Relaxed structures: P6/mmm TaB2(0001) on P63mc AlN(11-20)

10 cells of TaB2(0001) on 3 of AlN(11-20), with [1-100] along [1-100]; the film is strained by +0.6% and −3.2% in the plane and +1.3% along its normal. The learned potential PET-MAD placed the film on the substrate, for up to three pairs of terminations. DFT then relaxed up to 6 Å on each side of the interface, with the rest of the substrate held and the rest of the film rigid, and the same atoms of each slab alone.

The interface (72 Al, 80 B, 72 N and 40 Ta atoms), relaxed in r2SCAN+rVV10:
264
Lattice="0 5.3721 0 -14.9154 0 0 0 0 44.8" pbc="T T F"
N -11.808 0.896 7.081
N -6.837 0.896 7.081
N -1.865 0.896 7.081
N -14.293 4.478 7.082
N -9.321 4.478 7.082
N -4.349 4.478 7.082
Al -12.53 4.64 7.249
Al -7.559 4.64 7.249
Al -2.587 4.64 7.249
Al -10.046 0.734 7.252
Al -5.074 0.734 7.252
Al -0.102 0.734 7.252
N -14.324 1.79 8.601
Al -12.428 1.804 8.564
N -9.353 1.79 8.601
Al -7.456 1.804 8.564
N -4.381 1.79 8.601
Al -2.484 1.804 8.564
N -11.838 3.582 8.6
Al -9.943 3.568 8.563
N -6.867 3.582 8.6
Al -4.971 3.568 8.563
N -1.895 3.582 8.6
Al 0.001 3.568 8.563
N -11.853 0.905 10.157
Al -9.953 0.891 10.176
N -6.881 0.905 10.157
Al -4.981 0.891 10.176
N -1.909 0.905 10.157
Al -0.009 0.891 10.176
N -14.338 4.468 10.156
Al -12.438 4.482 10.175
N -9.366 4.468 10.156
Al -7.466 4.482 10.175
N -4.395 4.468 10.156
Al -2.494 4.482 10.175
N -14.333 1.79 11.709
Al -12.438 1.794 11.711
N -9.361 1.79 11.709
Al -7.466 1.794 11.711
N -4.39 1.79 11.709
Al -2.494 1.794 11.711
N -11.848 3.582 11.709
Al -9.952 3.579 11.711
N -6.876 3.582 11.709
Al -4.98 3.579 11.711
N -1.904 3.582 11.709
Al -0.009 3.579 11.711
N -11.849 0.895 13.258
Al -9.952 0.895 13.258
N -6.878 0.895 13.258
Al -4.98 0.895 13.258
N -1.906 0.895 13.258
Al -0.008 0.895 13.258
N -14.335 4.477 13.258
Al -12.438 4.477 13.258
N -9.364 4.477 13.258
Al -7.466 4.477 13.258
N -4.392 4.477 13.258
Al -2.494 4.477 13.258
N -14.335 1.791 14.809
Al -12.438 1.791 14.809
N -9.364 1.791 14.809
Al -7.466 1.791 14.809
N -4.392 1.791 14.809
Al -2.494 1.791 14.809
N -11.849 3.581 14.809
Al -9.952 3.581 14.809
N -6.878 3.581 14.809
Al -4.98 3.581 14.809
N -1.906 3.581 14.809
Al -0.008 3.581 14.809
N -11.849 0.895 16.359
Al -9.952 0.895 16.359
N -6.878 0.895 16.359
Al -4.98 0.895 16.359
N -1.906 0.895 16.359
Al -0.008 0.895 16.359
N -14.335 4.477 16.359
Al -12.438 4.477 16.359
N -9.364 4.477 16.359
Al -7.466 4.477 16.359
N -4.392 4.477 16.359
Al -2.494 4.477 16.359
N -14.335 1.791 17.91
Al -12.438 1.791 17.91
N -9.364 1.791 17.91
Al -7.466 1.791 17.91
N -4.392 1.791 17.91
Al -2.494 1.791 17.91
N -11.849 3.581 17.91
Al -9.952 3.581 17.91
N -6.878 3.581 17.91
Al -4.98 3.581 17.91
N -1.906 3.581 17.91
Al -0.008 3.581 17.91
N -11.844 0.88 19.437
Al -12.449 4.477 19.415
Al -9.943 0.888 19.476
N -6.875 0.895 19.458
Al -4.979 0.903 19.473
N -1.915 0.909 19.479
Al -0.017 0.901 19.469
N -14.348 4.479 19.455
N -9.348 4.474 19.459
Al -7.455 4.474 19.467
N -4.393 4.48 19.463
Al -2.497 4.48 19.494
N -11.814 3.536 20.899
N -14.333 1.799 21.026
Al -12.439 1.778 20.967
Al -7.455 1.776 21.015
N -4.411 1.805 21.043
Al -2.515 1.807 21.03
Al -9.929 3.562 20.99
N -6.894 3.576 21.025
Al -4.988 3.602 21.017
Al -0.035 3.578 21.001
N -9.353 1.771 21.062
N -1.918 3.602 21.095
Al -12.412 4.464 22.351
N -11.808 0.82 22.452
N -6.901 0.832 22.546
N -14.295 4.521 22.464
N -4.351 4.523 22.535
Al -9.938 0.887 22.646
Al -4.992 0.915 22.622
N -1.892 0.926 22.569
Al -0.026 0.902 22.593
N -9.424 4.444 22.59
Al -7.508 4.424 22.62
Al -2.463 4.508 22.726
N -12.132 3.374 23.863
Al -12.41 1.522 24.048
N -6.827 3.446 24.02
Al -14.066 3.624 24.048
Al -5.001 3.612 23.992
Al -7.473 1.747 24.07
Al -2.453 1.816 24.103
Al -10.28 3.655 24.067
N -14.335 1.711 24.17
N -4.364 1.818 24.176
N -9.453 1.754 24.366
N -2.08 3.712 24.468
Ta -13.968 0.563 26.144
Ta -4.998 0.597 26.124
Ta -0.617 3.084 26.11
Ta -10.899 0.558 26.223
Ta -3.518 3.165 26.193
Ta -12.393 3.271 26.244
Ta -6.561 3.288 26.21
Ta -2.026 0.36 26.307
Ta -8.039 0.541 26.339
Ta -9.441 3.146 26.392
B -12.469 1.408 27.79
B -6.48 1.41 27.81
B -3.539 1.37 27.781
B -0.515 1.361 27.78
B -2.025 2.241 27.799
B -13.947 2.292 27.77
B -10.977 2.29 27.849
B -5.021 2.295 27.8
B -2.024 4.011 27.846
B -13.949 4.066 27.761
B -10.984 4.104 27.835
B -5.019 4.081 27.785
B -3.533 4.944 27.795
B -0.517 4.923 27.777
B -12.471 4.999 27.797
B -6.479 4.996 27.819
B -9.483 1.389 27.906
B -7.962 2.281 27.888
B -7.966 4.098 27.864
B -9.486 4.971 27.88
Ta -13.959 0.475 29.49
Ta -10.98 0.484 29.524
Ta -7.98 0.486 29.532
Ta -4.995 0.479 29.502
Ta -2.019 0.481 29.47
Ta -0.525 3.15 29.502
Ta -12.471 3.172 29.516
Ta -9.483 3.174 29.52
Ta -6.489 3.172 29.53
Ta -3.519 3.153 29.5
B -12.463 1.379 31.166
B -9.479 1.379 31.166
B -6.496 1.379 31.166
B -3.513 1.379 31.166
B -0.53 1.379 31.166
B -13.954 2.274 31.166
B -10.971 2.274 31.166
B -7.988 2.274 31.166
B -5.005 2.274 31.166
B -2.022 2.274 31.166
B -13.954 4.065 31.166
B -10.971 4.065 31.166
B -7.988 4.065 31.166
B -5.005 4.065 31.166
B -2.022 4.065 31.166
B -12.463 4.96 31.166
B -9.479 4.96 31.166
B -6.496 4.96 31.166
B -3.513 4.96 31.166
B -0.53 4.96 31.166
Ta -13.954 0.483 32.843
Ta -10.971 0.483 32.843
Ta -7.988 0.483 32.843
Ta -5.005 0.483 32.843
Ta -2.022 0.483 32.843
Ta -12.463 3.17 32.843
Ta -9.479 3.17 32.843
Ta -6.496 3.17 32.843
Ta -3.513 3.17 32.843
Ta -0.53 3.17 32.843
B -12.463 1.379 34.506
B -9.48 1.379 34.506
B -6.497 1.379 34.506
B -3.514 1.379 34.506
B -0.531 1.379 34.506
B -13.955 2.273 34.506
B -10.972 2.273 34.506
B -7.989 2.273 34.506
B -5.006 2.273 34.506
B -2.023 2.273 34.506
B -13.955 4.065 34.506
B -10.972 4.065 34.506
B -7.989 4.065 34.506
B -5.006 4.065 34.506
B -2.023 4.065 34.506
B -12.463 4.96 34.506
B -9.48 4.96 34.506
B -6.497 4.96 34.506
B -3.514 4.96 34.506
B -0.531 4.96 34.506
Ta -13.954 0.48 36.166
Ta -10.971 0.48 36.166
Ta -7.987 0.48 36.166
Ta -5.004 0.48 36.166
Ta -2.021 0.48 36.166
Ta -12.462 3.166 36.166
Ta -9.479 3.166 36.166
Ta -6.496 3.166 36.166
Ta -3.513 3.166 36.166
Ta -0.53 3.166 36.166
B -12.461 1.377 37.817
B -9.478 1.377 37.817
B -6.495 1.377 37.817
B -3.512 1.377 37.817
B -0.529 1.377 37.817
B -13.952 2.27 37.816
B -10.969 2.27 37.816
B -7.986 2.27 37.816
B -5.003 2.27 37.816
B -2.02 2.27 37.816
B -13.953 4.063 37.817
B -10.97 4.063 37.817
B -7.987 4.063 37.817
B -5.004 4.063 37.817
B -2.021 4.063 37.817
B -12.46 4.956 37.816
B -9.477 4.956 37.816
B -6.494 4.956 37.816
B -3.511 4.956 37.816
B -0.528 4.956 37.816

The strained slab of P6/mmm TaB2(0001) alone (80 B and 40 Ta atoms), relaxed in r2SCAN+rVV10:
120
Lattice="0 5.3721 0 -14.9154 0 0 0 0 25.6" pbc="T T F"
Ta -13.97 0.479 7.053
Ta -10.987 0.479 7.053
Ta -8.004 0.479 7.053
Ta -5.021 0.479 7.053
Ta -2.038 0.479 7.053
Ta -12.479 3.165 7.053
Ta -9.496 3.165 7.053
Ta -6.512 3.165 7.053
Ta -3.529 3.165 7.053
Ta -0.546 3.165 7.053
B -12.479 1.375 8.582
B -9.495 1.375 8.582
B -6.512 1.375 8.582
B -3.529 1.375 8.582
B -0.546 1.375 8.582
B -13.97 2.269 8.582
B -10.987 2.269 8.582
B -8.004 2.269 8.582
B -5.021 2.269 8.582
B -2.038 2.269 8.582
B -13.97 4.061 8.582
B -10.987 4.061 8.582
B -8.004 4.061 8.582
B -5.021 4.061 8.582
B -2.038 4.061 8.582
B -12.479 4.955 8.582
B -9.496 4.955 8.582
B -6.512 4.955 8.582
B -3.529 4.955 8.582
B -0.546 4.955 8.582
Ta -13.97 0.479 10.257
Ta -10.987 0.479 10.257
Ta -8.004 0.479 10.257
Ta -5.021 0.479 10.257
Ta -2.038 0.479 10.257
Ta -12.479 3.165 10.257
Ta -9.495 3.165 10.257
Ta -6.512 3.165 10.257
Ta -3.529 3.165 10.257
Ta -0.546 3.165 10.257
B -12.479 1.374 11.929
B -9.495 1.374 11.929
B -6.512 1.374 11.929
B -3.529 1.374 11.929
B -0.546 1.374 11.929
B -13.97 2.27 11.929
B -10.987 2.27 11.929
B -8.004 2.27 11.929
B -5.021 2.27 11.929
B -2.038 2.27 11.929
B -13.97 4.061 11.929
B -10.987 4.061 11.929
B -8.004 4.061 11.929
B -5.021 4.061 11.929
B -2.038 4.061 11.929
B -12.479 4.956 11.929
B -9.495 4.956 11.929
B -6.512 4.956 11.929
B -3.529 4.956 11.929
B -0.546 4.956 11.929
Ta -13.97 0.479 13.606
Ta -10.987 0.479 13.606
Ta -8.004 0.479 13.606
Ta -5.021 0.479 13.606
Ta -2.038 0.479 13.606
Ta -12.479 3.165 13.606
Ta -9.495 3.165 13.606
Ta -6.512 3.165 13.606
Ta -3.529 3.165 13.606
Ta -0.546 3.165 13.606
B -12.479 1.375 15.268
B -9.496 1.375 15.268
B -6.513 1.375 15.268
B -3.53 1.375 15.268
B -0.547 1.375 15.268
B -13.971 2.269 15.268
B -10.988 2.269 15.268
B -8.005 2.269 15.268
B -5.022 2.269 15.268
B -2.038 2.269 15.268
B -13.971 4.061 15.268
B -10.988 4.061 15.268
B -8.005 4.061 15.268
B -5.022 4.061 15.268
B -2.039 4.061 15.268
B -12.479 4.955 15.268
B -9.496 4.955 15.268
B -6.513 4.955 15.268
B -3.53 4.955 15.268
B -0.547 4.955 15.268
Ta -13.97 0.476 16.929
Ta -10.987 0.476 16.929
Ta -8.003 0.476 16.929
Ta -5.02 0.476 16.929
Ta -2.037 0.476 16.929
Ta -12.478 3.162 16.929
Ta -9.495 3.162 16.929
Ta -6.512 3.162 16.929
Ta -3.529 3.162 16.929
Ta -0.546 3.162 16.929
B -12.477 1.373 18.579
B -9.494 1.373 18.579
B -6.511 1.373 18.579
B -3.528 1.373 18.579
B -0.545 1.373 18.579
B -13.968 2.265 18.579
B -10.985 2.265 18.579
B -8.002 2.265 18.579
B -5.019 2.265 18.579
B -2.036 2.265 18.579
B -13.969 4.059 18.579
B -10.986 4.059 18.579
B -8.003 4.059 18.579
B -5.02 4.059 18.579
B -2.037 4.059 18.579
B -12.476 4.951 18.579
B -9.493 4.951 18.579
B -6.51 4.951 18.579
B -3.527 4.951 18.579
B -0.544 4.951 18.579

The interface (72 Al, 80 B, 72 N and 40 Ta atoms), relaxed in r2SCAN+rVV10:
264
Lattice="0 5.3721 0 -14.9154 0 0 0 0 44.8" pbc="T T F"
N -11.808 0.896 7.18
N -6.837 0.896 7.18
N -1.865 0.896 7.18
N -14.293 4.478 7.181
N -9.321 4.478 7.181
N -4.349 4.478 7.181
Al -12.53 4.64 7.348
Al -7.559 4.64 7.348
Al -2.587 4.64 7.348
Al -10.046 0.734 7.351
Al -5.074 0.734 7.351
Al -0.102 0.734 7.351
N -14.324 1.79 8.701
Al -12.428 1.804 8.663
N -9.353 1.79 8.701
Al -7.456 1.804 8.663
N -4.381 1.79 8.701
Al -2.484 1.804 8.663
N -11.838 3.582 8.699
Al -9.943 3.568 8.662
N -6.867 3.582 8.699
Al -4.971 3.568 8.662
N -1.895 3.582 8.699
Al 0.001 3.568 8.662
N -11.853 0.905 10.256
Al -9.953 0.891 10.275
N -6.881 0.905 10.256
Al -4.981 0.891 10.275
N -1.909 0.905 10.256
Al -0.009 0.891 10.275
N -14.338 4.468 10.255
Al -12.438 4.482 10.274
N -9.366 4.468 10.255
Al -7.466 4.482 10.274
N -4.395 4.468 10.255
Al -2.494 4.482 10.274
N -14.333 1.79 11.808
Al -12.438 1.794 11.81
N -9.361 1.79 11.808
Al -7.466 1.794 11.81
N -4.39 1.79 11.808
Al -2.494 1.794 11.81
N -11.848 3.582 11.808
Al -9.952 3.579 11.81
N -6.876 3.582 11.808
Al -4.98 3.579 11.81
N -1.904 3.582 11.808
Al -0.009 3.579 11.81
N -11.849 0.895 13.357
Al -9.952 0.895 13.357
N -6.878 0.895 13.357
Al -4.98 0.895 13.357
N -1.906 0.895 13.357
Al -0.008 0.895 13.357
N -14.335 4.477 13.357
Al -12.438 4.477 13.357
N -9.364 4.477 13.357
Al -7.466 4.477 13.357
N -4.392 4.477 13.357
Al -2.494 4.477 13.357
N -14.335 1.791 14.908
Al -12.438 1.791 14.908
N -9.364 1.791 14.908
Al -7.466 1.791 14.908
N -4.392 1.791 14.908
Al -2.494 1.791 14.908
N -11.849 3.581 14.908
Al -9.952 3.581 14.908
N -6.878 3.581 14.908
Al -4.98 3.581 14.908
N -1.906 3.581 14.908
Al -0.008 3.581 14.908
N -11.849 0.895 16.459
Al -9.952 0.895 16.459
N -6.878 0.895 16.459
Al -4.98 0.895 16.459
N -1.906 0.895 16.459
Al -0.008 0.895 16.459
N -14.335 4.477 16.459
Al -12.438 4.477 16.459
N -9.364 4.477 16.459
Al -7.466 4.477 16.459
N -4.392 4.477 16.459
Al -2.494 4.477 16.459
N -14.335 1.791 18.009
Al -12.438 1.791 18.009
N -9.364 1.791 18.009
Al -7.466 1.791 18.009
N -4.392 1.791 18.009
Al -2.494 1.791 18.009
N -11.849 3.581 18.009
Al -9.952 3.581 18.009
N -6.878 3.581 18.009
Al -4.98 3.581 18.009
N -1.906 3.581 18.009
Al -0.008 3.581 18.009
N -14.325 4.486 19.549
N -4.399 4.472 19.549
N -11.843 0.899 19.567
Al -9.947 0.898 19.579
N -6.891 0.888 19.563
Al -4.993 0.886 19.551
N -1.902 0.904 19.55
Al -0.003 0.902 19.559
Al -12.427 4.477 19.57
N -9.369 4.472 19.573
Al -7.473 4.465 19.577
Al -2.499 4.489 19.551
N -14.321 1.813 21.1
Al -12.426 1.792 21.122
Al -7.475 1.769 21.13
N -4.402 1.776 21.092
Al -2.51 1.826 21.079
N -11.84 3.585 21.134
Al -9.941 3.585 21.139
N -6.896 3.564 21.136
Al -4.999 3.555 21.087
N -1.895 3.605 21.091
Al -0.005 3.596 21.092
N -9.375 1.782 21.155
Al -4.975 0.827 22.63
Al -0.057 0.925 22.626
N -1.916 0.953 22.607
N -4.352 4.442 22.59
N -14.332 4.535 22.619
Al -2.489 4.551 22.618
N -6.858 0.846 22.655
N -11.859 0.877 22.69
Al -9.956 0.897 22.741
Al -7.444 4.449 22.74
Al -12.459 4.478 22.682
N -9.351 4.492 22.701
N -14.479 1.861 24.15
Al -4.814 3.5 24.125
Al -0.006 3.666 24.145
Al -12.578 1.745 24.174
N -4.341 1.655 24.154
Al -7.389 1.764 24.185
N -9.275 1.871 24.195
Al -2.43 1.851 24.182
N -11.895 3.49 24.174
N -6.685 3.49 24.168
Al -10.004 3.591 24.191
N -1.887 3.724 24.155
B -4.726 1.057 25.628
B -0.178 1.738 25.698
B -1.815 4.324 25.692
B -9.268 1.709 25.796
B -12.199 3.648 25.755
B -6.367 3.632 25.763
B -1.743 0.883 25.997
B -4.768 4.508 26.015
B -13.723 4.459 26.07
B -13.637 0.818 26.185
B -10.746 0.849 26.18
B -7.731 0.864 26.153
B -12.197 1.693 26.221
B -6.262 1.738 26.173
B -3.317 3.547 26.204
B -0.265 3.567 26.247
B -9.246 3.66 26.201
B -10.697 4.513 26.201
B -7.815 4.522 26.176
B -3.214 1.811 26.275
Ta -0.292 0 27.715
Ta -13.701 2.655 27.728
Ta -10.722 2.674 27.735
Ta -7.748 2.681 27.707
Ta -4.784 2.667 27.721
Ta -6.251 5.342 27.738
Ta -3.269 5.362 27.667
Ta -9.239 0.002 27.818
Ta -1.763 2.687 27.76
Ta -12.216 5.349 27.816
B -13.722 0.871 29.41
B -10.723 0.89 29.435
B -7.733 0.9 29.412
B -4.752 0.863 29.366
B -1.783 0.903 29.379
B -12.222 1.758 29.414
B -9.231 1.805 29.401
B -6.245 1.762 29.401
B -3.277 1.78 29.394
B -0.281 1.794 29.384
B -12.219 3.541 29.402
B -9.226 3.587 29.411
B -6.252 3.554 29.386
B -3.264 3.565 29.388
B -0.29 3.59 29.408
B -4.752 4.443 29.38
B -13.719 4.452 29.408
B -10.727 4.454 29.431
B -7.728 4.475 29.409
B -1.783 4.492 29.371
Ta -13.708 2.674 31.083
Ta -10.725 2.674 31.083
Ta -7.742 2.674 31.083
Ta -4.759 2.674 31.083
Ta -1.776 2.674 31.083
Ta -12.217 5.36 31.083
Ta -9.233 5.36 31.083
Ta -6.25 5.36 31.083
Ta -3.267 5.36 31.083
Ta -0.284 5.36 31.083
B -13.708 0.883 32.759
B -10.725 0.883 32.759
B -7.742 0.883 32.759
B -4.759 0.883 32.759
B -1.776 0.883 32.759
B -12.217 1.779 32.759
B -9.233 1.779 32.759
B -6.25 1.779 32.759
B -3.267 1.779 32.759
B -0.284 1.779 32.759
B -12.217 3.569 32.759
B -9.233 3.569 32.759
B -6.25 3.569 32.759
B -3.267 3.569 32.759
B -0.284 3.569 32.759
B -13.708 4.465 32.759
B -10.725 4.465 32.759
B -7.742 4.465 32.759
B -4.759 4.465 32.759
B -1.776 4.465 32.759
Ta -13.708 2.673 34.445
Ta -10.724 2.673 34.445
Ta -7.741 2.673 34.445
Ta -4.758 2.673 34.445
Ta -1.775 2.673 34.445
Ta -12.216 5.359 34.445
Ta -9.233 5.359 34.445
Ta -6.25 5.359 34.445
Ta -3.267 5.359 34.445
Ta -0.284 5.359 34.445
B -13.709 0.883 36.102
B -10.726 0.883 36.102
B -7.743 0.883 36.102
B -4.76 0.883 36.102
B -1.777 0.883 36.102
B -12.218 1.777 36.102
B -9.235 1.777 36.102
B -6.252 1.777 36.102
B -3.269 1.777 36.102
B -0.286 1.777 36.102
B -12.218 3.569 36.102
B -9.235 3.569 36.102
B -6.252 3.569 36.102
B -3.269 3.569 36.102
B -0.285 3.569 36.102
B -13.71 4.463 36.102
B -10.727 4.463 36.102
B -7.744 4.463 36.102
B -4.761 4.463 36.102
B -1.778 4.463 36.102
Ta -13.71 2.673 37.666
Ta -10.726 2.673 37.666
Ta -7.743 2.673 37.666
Ta -4.76 2.673 37.666
Ta -1.777 2.673 37.666
Ta -12.218 5.359 37.666
Ta -9.235 5.359 37.666
Ta -6.252 5.359 37.666
Ta -3.269 5.359 37.666
Ta -0.286 5.359 37.666

The strained slab of P6/mmm TaB2(0001) alone (80 B and 40 Ta atoms), relaxed in r2SCAN+rVV10:
120
Lattice="0 5.3721 0 -14.9154 0 0 0 0 25.6" pbc="T T F"
B -13.715 0.894 7.036
B -10.732 0.894 7.036
B -7.749 0.894 7.036
B -4.766 0.894 7.036
B -1.783 0.894 7.036
B -12.223 1.786 7.035
B -9.24 1.786 7.035
B -6.257 1.786 7.035
B -3.274 1.786 7.035
B -0.291 1.786 7.035
B -12.223 3.58 7.036
B -9.24 3.58 7.036
B -6.257 3.58 7.036
B -3.274 3.58 7.036
B -0.291 3.58 7.036
B -13.715 4.473 7.035
B -10.732 4.473 7.035
B -7.749 4.473 7.035
B -4.766 4.473 7.035
B -1.783 4.473 7.035
Ta -13.715 2.683 8.697
Ta -10.732 2.683 8.697
Ta -7.749 2.683 8.697
Ta -4.766 2.683 8.697
Ta -1.783 2.683 8.697
Ta -12.223 5.369 8.697
Ta -9.24 5.369 8.697
Ta -6.257 5.369 8.697
Ta -3.274 5.369 8.697
Ta -0.291 5.369 8.697
B -13.715 0.894 10.329
B -10.732 0.894 10.329
B -7.749 0.894 10.329
B -4.766 0.894 10.329
B -1.783 0.894 10.329
B -12.223 1.786 10.329
B -9.24 1.786 10.329
B -6.257 1.786 10.329
B -3.274 1.786 10.329
B -0.291 1.786 10.329
B -12.223 3.58 10.329
B -9.24 3.58 10.329
B -6.257 3.58 10.329
B -3.274 3.58 10.329
B -0.291 3.58 10.329
B -13.715 4.472 10.329
B -10.732 4.472 10.329
B -7.749 4.472 10.329
B -4.766 4.472 10.329
B -1.783 4.472 10.329
Ta -13.715 2.683 11.995
Ta -10.732 2.683 11.995
Ta -7.749 2.683 11.995
Ta -4.766 2.683 11.995
Ta -1.783 2.683 11.995
Ta -12.223 5.369 11.995
Ta -9.24 5.369 11.995
Ta -6.257 5.369 11.995
Ta -3.274 5.369 11.995
Ta -0.291 5.369 11.995
B -13.715 0.893 13.672
B -10.732 0.893 13.672
B -7.749 0.893 13.672
B -4.766 0.893 13.672
B -1.783 0.893 13.672
B -12.223 1.788 13.672
B -9.24 1.788 13.672
B -6.257 1.788 13.672
B -3.274 1.788 13.672
B -0.291 1.788 13.672
B -12.223 3.579 13.672
B -9.24 3.579 13.672
B -6.257 3.579 13.672
B -3.274 3.579 13.672
B -0.291 3.579 13.672
B -13.715 4.474 13.672
B -10.732 4.474 13.672
B -7.749 4.474 13.672
B -4.766 4.474 13.672
B -1.783 4.474 13.672
Ta -13.714 2.682 15.358
Ta -10.731 2.682 15.358
Ta -7.748 2.682 15.358
Ta -4.765 2.682 15.358
Ta -1.782 2.682 15.358
Ta -12.223 5.368 15.358
Ta -9.24 5.368 15.358
Ta -6.257 5.368 15.358
Ta -3.274 5.368 15.358
Ta -0.29 5.368 15.358
B -13.716 0.892 17.014
B -10.733 0.892 17.014
B -7.75 0.892 17.014
B -4.767 0.892 17.014
B -1.784 0.892 17.014
B -12.225 1.787 17.014
B -9.242 1.787 17.014
B -6.259 1.787 17.014
B -3.276 1.787 17.014
B -0.293 1.787 17.014
B -12.225 3.578 17.014
B -9.241 3.578 17.014
B -6.258 3.578 17.014
B -3.275 3.578 17.014
B -0.292 3.578 17.014
B -13.717 4.473 17.014
B -10.734 4.473 17.014
B -7.75 4.473 17.014
B -4.767 4.473 17.014
B -1.784 4.473 17.014
Ta -13.716 2.682 18.578
Ta -10.733 2.682 18.578
Ta -7.75 2.682 18.578
Ta -4.767 2.682 18.578
Ta -1.784 2.682 18.578
Ta -12.225 5.368 18.578
Ta -9.242 5.368 18.578
Ta -6.259 5.368 18.578
Ta -3.276 5.368 18.578
Ta -0.293 5.368 18.578
